Relaxed surfaces of Al2SiTe (I-42d)

Miller indices refer to the conventional cell with roughly a = 6.0 Å, c = 11.9 Å. A slab's termination, or an adsorbate's site, needn't be the most stable one. Unless it was free, the lattice is the bulk crystal's, which may come from another functional.

A (110) slab (12 Al, 6 Si and 6 Te atoms), relaxed in r2SCAN:
24
Lattice="7.2955 0 0 -2.4318 6.8782 0 0 0 25.1752" pbc="T T F"
Si 2.598 3.448 6.958
Te 4.828 6.849 7.228
Al 0.575 2.505 7.775
Al 2.44 5.661 7.934
Al 3.435 2.494 9.038
Te 5.996 3.483 9.43
Si 3.531 0.084 9.457
Al -1.221 6.227 9.57
Al 2.437 6.255 11.387
Si 7.214 0.035 11.52
Te 2.371 3.496 11.475
Al -0.165 2.461 11.751
Al -1.381 5.901 13.424
Te 3.587 0.057 13.7
Si 5.999 3.475 13.655
Al 3.653 2.816 13.788
Al -0.005 2.788 15.605
Te 7.212 0.044 15.745
Si 2.315 3.523 15.719
Al 2.219 5.933 16.137
Al 3.655 2.221 17.242
Al -0.641 5.945 17.4
Te 6.044 3.41 17.947
Si 3.814 0.009 18.217

A (101) slab (12 Al, 6 Si and 6 Te atoms), relaxed in r2SCAN with the first 10 atoms held:
24
Lattice="5.9567 0 0 -2.9784 6.6598 0 0 0 29.3341" pbc="T T F"
Te 0 1.332 11.548
Al 1.489 5.872 12.458
Si 2.978 3.996 12.88
Al 1.761 1.998 13.546
Si 2.978 0 14.212
Al -1.489 4.784 14.635
Te 0 2.664 15.544
Al 4.195 0.666 16.21
Te 2.978 5.328 16.876
Al 1.489 3.208 17.786
Si 0.321 0.012 7.139
Al 4.573 1.426 7.881
Al 2.155 5.025 8.465
Si 2.864 2.725 8.899
Al 1.374 0.786 9.24
Te 0.008 5.349 10.135
Al 4.187 3.31 10.903
Si 3.012 1.361 18.204
Al -1.231 6.074 18.96
Si -0.078 3.982 19.485
Al 4.463 2.044 20.08
Al 1.8 4.387 20.923
Te 0.098 0.041 20.995
Te 3.105 2.667 22.257

A (102) slab (20 Al, 10 Si and 10 Te atoms), relaxed in r2SCAN:
40
Lattice="5.9567 0 0 0 16.8482 0 0 0 23.0691" pbc="T T F"
Si 3.223 6.402 7.003
Si 3.061 10.582 6.973
Te 2.986 2.149 7.235
Te 2.939 14.731 7.213
Al 2.116 8.489 7.688
Al 1.938 4.59 7.803
Al 1.706 12.316 7.925
Al 1.626 0 8.014
Al 4.284 10.707 9.052
Al 4.007 6.39 9.313
Te 5.856 8.44 9.358
Si 5.793 12.6 9.419
Al 4.588 14.703 9.383
Te 5.829 4.242 9.47
Si 5.754 16.84 9.514
Al 4.343 1.963 9.635
Al 1.358 0.164 11.417
Al 1.676 4.212 11.535
Si 2.876 6.335 11.489
Te 2.878 10.537 11.523
Al 1.072 12.636 11.535
Te 2.878 14.735 11.547
Si 2.876 2.089 11.58
Al 1.358 8.26 11.652
Al 4.343 6.461 13.434
Te 5.829 4.182 13.599
Si 5.754 8.433 13.555
Al 4.588 10.569 13.686
Si 5.793 12.672 13.65
Te 5.856 16.832 13.711
Al 4.007 2.034 13.756
Al 4.284 14.565 14.017
Al 1.626 8.424 15.055
Al 1.706 12.956 15.144
Al 1.938 3.834 15.266
Al 2.116 16.783 15.381
Te 2.986 6.275 15.834
Te 2.939 10.541 15.856
Si 3.223 2.022 16.067
Si 3.061 14.69 16.097

A (211) slab (16 Al, 8 Si and 8 Te atoms), relaxed in r2SCAN with the first 13 atoms held:
32
Lattice="7.2955 0 0 0 11.144 0 0 0 24.0963" pbc="T T F"
Al 0.111 6.946 10.174
Te 1.216 2.388 10.38
Al 5.968 3.257 10.942
Te 0 9.552 11.03
Al 4.752 10.566 11.236
Si 6.08 5.572 11.68
Al 3.759 6.295 11.767
Si 4.864 1.592 12.329
Al 2.543 2.17 12.773
Te 3.648 8.756 12.979
Al 1.105 9.625 13.542
Te 2.432 4.776 13.629
Al 7.184 5.79 13.835
Si 7.112 10.441 7.014
Te 6.372 7.888 7.704
Al 5.23 0.398 8.06
Te 5.118 3.13 8.267
Al 3.953 8.126 8.712
Si 3.442 10.407 9.145
Al 1.097 11 9.054
Al 2.912 4.096 9.267
Si 2.48 6.411 9.639
Si 1.249 0.816 14.36
Al 6.197 1.551 14.431
Si 7.156 8.003 14.916
Te 6.307 3.971 15.638
Al 4.781 8.413 15.598
Al 2.942 1.798 15.891
Al 3.709 4.506 16.073
Te 4.912 0.018 16.349
Al 1.717 7.394 16.294
Si 3.76 6.777 17.227
